Relaxed surfaces of Ni2ThGe2 (I4/mmm)

Miller indices refer to the conventional cell with roughly a = 4.2 Å, c = 9.7 Å. A slab's termination, or an adsorbate's site, needn't be the most stable one. Unless it was free, the lattice is the bulk crystal's, which may come from another functional.

A (103) slab (6 Ge, 6 Ni and 3 Th atoms), relaxed in RPBE:
15
Lattice="4.2164 0 0 -2.1082 8.0019 0 0 0 22.0775" pbc="T T F"
Ge 0 7.011 8.18
Ni 2.108 1.402 8.35
Ge 0 2.424 8.5
Th 2.108 4.794 8.689
Ni 2.108 7.967 8.88
Ni 0 6.051 10.514
Ge 0 3.68 10.885
Th 2.108 1.337 11.039
Ge 2.108 6.995 11.193
Ni 2.108 4.625 11.563
Ni 0 2.708 13.197
Th 0 5.882 13.389
Ge 0 0.249 13.577
Ni 2.108 1.272 13.728
Ge 2.108 3.665 13.898

A (103) slab with N added as an adsorbate (12 Ge, 1 N, 12 Ni and 6 Th atoms), relaxed in RPBE with the first 16 atoms held:
31
Lattice="2.1082 8.0019 0 -8.4327 0 0 0 0 22.0775" pbc="T T F"
Ge -4.216 7.011 6.93
Ge 0 7.011 6.93
Ni -6.325 1.402 7.1
Ni -2.108 1.402 7.1
Ge -4.216 2.424 7.25
Ge 0 2.424 7.25
Th -6.325 4.794 7.439
Th -2.108 4.794 7.439
Ni -6.325 7.967 7.63
Ni -2.108 7.967 7.63
Ni -4.216 6.051 9.264
Ni 0 6.051 9.264
Ge -4.216 3.68 9.635
Ge 0 3.68 9.635
Th -6.325 1.337 9.789
Th -2.108 1.337 9.789
Ge -2.111 6.993 9.912
Ge -6.321 6.948 9.974
Ni -2.107 4.58 10.211
Ni -6.323 4.569 10.385
Ni 0.011 2.738 11.915
Ni -4.269 2.849 11.91
Ge -4.243 0.45 12.153
Ge 0.034 0.265 12.331
Th -4.1 5.931 12.311
Th -0.124 5.952 12.31
Ni -2.091 1.215 12.534
Ni -6.339 1.36 12.51
Ge -2.11 3.553 12.606
Ge -6.355 3.738 12.736
N -2.106 5.379 13.237

A (103) slab with N added as an adsorbate (12 Ge, 1 N, 12 Ni and 6 Th atoms), relaxed in RPBE with the first 16 atoms held:
31
Lattice="2.1082 8.0019 0 -8.4327 0 0 0 0 22.0775" pbc="T T F"
Ge -4.216 7.011 6.93
Ge 0 7.011 6.93
Ni -6.325 1.402 7.1
Ni -2.108 1.402 7.1
Ge -4.216 2.424 7.25
Ge 0 2.424 7.25
Th -6.325 4.794 7.439
Th -2.108 4.794 7.439
Ni -6.325 7.967 7.63
Ni -2.108 7.967 7.63
Ni -4.216 6.051 9.264
Ni 0 6.051 9.264
Ge -4.216 3.68 9.635
Ge 0 3.68 9.635
Th -6.325 1.337 9.789
Th -2.108 1.337 9.789
Ge -2.11 7.002 9.881
Ge -6.324 6.941 9.988
Ni -6.326 4.552 10.348
Ni -2.104 4.619 10.299
Ni 0.028 2.804 11.934
Ni -4.274 2.907 11.967
Ge 0.031 0.336 12.273
Ge -4.24 0.497 12.321
Th -4.057 6.03 12.339
Th -0.174 6.038 12.337
Ni -2.076 1.296 12.445
Ni -6.345 1.436 12.468
Ge -2.101 3.614 12.575
Ge -6.359 3.832 12.75
N -2.117 6.736 13.207
